Relaxed structures from a DFT study of the etch step (*O)3SiF + COF2(g) → (*O)2SiF2 + *OCOF (COF2 breaking the Si-O back bond) on α-cristobalite SiO2(101) with 4.9 single silanols per nm²

They can include metastable forms, forms that only their symmetry keeps from distorting, and reference structures, such as a clean host or a free molecule. Many lattices were held, and may come from another functional. Learned potentials proposed many of the starting structures, and made any amorphous part.

A slab (1 C, 3 F, 15 H, 64 O and 32 Si atoms), relaxed in r2SCAN+rVV10 with the first 40 atoms held:
115
Lattice="12.8567 0 0 -2.0524 12.6918 0 0 0 25" pbc="T T F"
H 7.08 2.814 6
H 3.353 5.987 6
H -0.375 9.16 6
H 8.755 12.333 6
H 1.73 0.184 6.474
H 10.859 3.357 6.474
H 7.132 6.53 6.474
H 3.405 9.703 6.474
O 5.86 1.102 7.332
O 2.133 4.275 7.332
O 11.262 7.448 7.332
O 7.535 10.621 7.332
Si 6.589 2.542 7.355
Si 2.862 5.715 7.355
Si -0.866 8.888 7.355
Si 8.264 12.061 7.355
Si 2.254 0.295 7.843
O 9.267 0.518 7.774
Si 11.383 3.467 7.843
O 5.539 3.691 7.774
Si 7.656 6.64 7.843
O 1.812 6.864 7.774
Si 3.929 9.813 7.843
O 10.941 10.037 7.774
O 0 2.816 7.898
O 9.129 5.989 7.898
O 5.402 9.162 7.898
O 1.675 12.335 7.898
Si 5.232 0.017 8.345
O 2.383 1.84 8.29
Si 1.505 3.19 8.345
O 11.512 5.013 8.29
Si 10.634 6.363 8.345
O 7.785 8.186 8.29
Si 6.907 9.536 8.345
O 4.058 11.358 8.29
O 7.806 2.577 8.414
O 4.078 5.75 8.414
O 0.351 8.923 8.414
O 9.481 12.096 8.414
Si 9.099 1.718 8.835
Si 5.378 4.893 8.848
O 10.411 2.66 8.86
O 6.679 5.849 8.862
Si 1.647 8.061 8.856
O 2.953 9.018 8.868
Si 10.772 11.24 8.854
O -0.77 12.182 8.866
O 1.598 3.844 9.815
O 10.718 7.056 9.798
O 6.942 10.157 9.837
O 5.269 0.575 9.874
O 8.888 1.142 10.34
O 5.202 4.288 10.334
O 1.443 7.458 10.341
O 10.47 10.736 10.357
O 9.107 5.594 11.203
O 1.712 11.596 11.244
Si 4.593 0.293 11.317
O 0.304 2.113 11.254
Si 1.015 3.564 11.286
Si 10.069 6.888 11.259
O 5.536 8.474 11.29
Si 6.34 9.877 11.3
O -0.065 4.707 11.63
O 9.168 8.164 11.613
O 3.646 1.543 11.685
Si 9.62 1.597 11.694
O 5.337 11.099 11.668
O 9.843 3.185 11.78
Si 5.79 4.471 11.832
O 10.972 0.767 11.905
Si 1.942 7.631 11.874
O -0.396 10.13 11.886
Si 11.044 10.89 11.86
O 7.286 3.869 11.955
O 3.442 7.053 12.035
Si 8.802 4.371 12.201
O 5.853 6.032 12.234
Si 12.501 1.121 12.342
O 1.961 9.185 12.293
Si 1.098 10.542 12.331
O -1.568 12.433 12.301
O 2.197 3.594 12.39
O 11.231 6.719 12.364
Si 4.986 7.384 12.368
O 7.466 9.923 12.443
O 5.695 0.153 12.527
Si 3.499 2.721 12.796
O 4.822 3.648 12.828
Si -0.334 5.835 12.76
Si 8.837 9.165 12.844
O 8.535 1.288 12.928
O 0.959 6.801 12.851
O 10.035 10.241 12.935
Si 4.593 11.634 12.976
F 3.795 10.433 13.634
O 12.522 1.857 13.786
O 8.981 4.728 13.766
O 1.14 11.183 13.818
O 5.237 7.91 13.884
H 0.619 11.977 13.982
H 9.871 4.915 14.1
C 8.805 1.591 14.182
O -0.724 5.121 14.167
H 4.699 8.65 14.188
F 5.558 11.989 14.167
H 11.715 1.722 14.312
O 3.242 2.079 14.262
H -0.318 4.262 14.343
O 8.696 8.425 14.267
H 7.843 8.032 14.48
O 9.869 1.656 14.722
F 7.68 1.85 14.829
H 3.992 2.025 14.859

A slab (1 C, 3 F, 15 H, 64 O and 32 Si atoms), relaxed in r2SCAN+rVV10 with the first 40 atoms held:
115
Lattice="12.8567 0 0 -2.0524 12.6918 0 0 0 25" pbc="T T F"
H 7.08 2.814 6
H 3.353 5.987 6
H -0.375 9.16 6
H 8.755 12.333 6
H 1.73 0.184 6.474
H 10.859 3.357 6.474
H 7.132 6.53 6.474
H 3.405 9.703 6.474
O 5.86 1.102 7.332
O 2.133 4.275 7.332
O 11.262 7.448 7.332
O 7.535 10.621 7.332
Si 6.589 2.542 7.355
Si 2.862 5.715 7.355
Si -0.866 8.888 7.355
Si 8.264 12.061 7.355
Si 2.254 0.294 7.843
O 9.266 0.518 7.774
Si 11.383 3.467 7.843
O 5.539 3.691 7.774
Si 7.656 6.64 7.843
O 1.812 6.864 7.774
Si 3.929 9.813 7.843
O 10.942 10.037 7.774
O 0 2.816 7.898
O 9.129 5.989 7.898
O 5.402 9.162 7.898
O 1.675 12.335 7.898
Si 5.232 0.017 8.345
O 2.383 1.84 8.29
Si 1.505 3.19 8.345
O 11.512 5.013 8.29
Si 10.634 6.363 8.345
O 7.785 8.186 8.29
Si 6.907 9.536 8.345
O 4.058 11.358 8.29
O 7.806 2.577 8.414
O 4.078 5.75 8.414
O 0.351 8.923 8.414
O 9.48 12.096 8.414
Si 9.1 1.717 8.839
Si 10.772 11.238 8.85
O 10.411 2.66 8.86
Si 5.378 4.891 8.854
O 6.68 5.847 8.862
Si 1.65 8.061 8.856
O 2.953 9.021 8.869
O -0.772 12.183 8.868
O 1.587 3.87 9.803
O 10.73 7.058 9.796
O 6.904 10.185 9.827
O 5.249 0.583 9.869
O 5.217 4.289 10.345
O 1.471 7.45 10.342
O 10.474 10.699 10.34
O 8.91 1.149 10.354
O 9.104 5.611 11.203
Si 10.07 6.899 11.249
O 5.662 8.351 11.221
Si 4.621 0.325 11.339
O 0.326 2.145 11.261
Si 1.026 3.6 11.284
Si 6.306 9.831 11.28
O 1.761 11.616 11.345
O -0.063 4.734 11.646
O 9.167 8.177 11.594
O 3.646 1.552 11.708
Si 9.654 1.618 11.699
O 5.16 10.899 11.693
O 9.873 3.208 11.765
Si 11.074 10.875 11.831
O 11.008 0.798 11.925
Si 5.803 4.44 11.852
Si 1.993 7.639 11.868
O -0.369 10.11 11.853
O 7.31 3.855 11.965
O 3.488 7.057 12.04
Si 8.818 4.377 12.195
O -1.534 12.424 12.21
Si 12.554 1.11 12.325
O 5.872 5.987 12.292
O 2.02 9.194 12.267
O 2.228 3.653 12.361
O 11.229 6.752 12.367
Si 5.039 7.366 12.361
O 7.461 9.984 12.394
Si 1.108 10.52 12.359
O 5.802 0.235 12.474
Si 3.492 2.734 12.815
O 4.842 3.615 12.846
Si -0.319 5.883 12.754
O 0.984 6.83 12.845
Si 8.816 9.208 12.788
O 10.047 10.245 12.913
O 8.589 1.316 12.951
Si 4.568 11.639 12.98
O -0.192 1.763 13.808
O 9.046 4.753 13.756
O 5.175 8.058 13.818
F 3.584 10.71 13.802
O 0.915 11.107 13.855
H 9.963 4.793 14.068
F 5.68 11.911 14.056
C 8.897 1.589 14.202
O -0.731 5.215 14.184
H 6.056 8.108 14.21
O 8.462 8.457 14.183
H 11.844 1.701 14.325
O 3.265 2.156 14.305
H 1.696 11.144 14.413
H 2.433 1.706 14.483
H -0.184 4.494 14.511
H 9.09 7.836 14.562
O 9.981 1.709 14.695
F 7.794 1.744 14.911
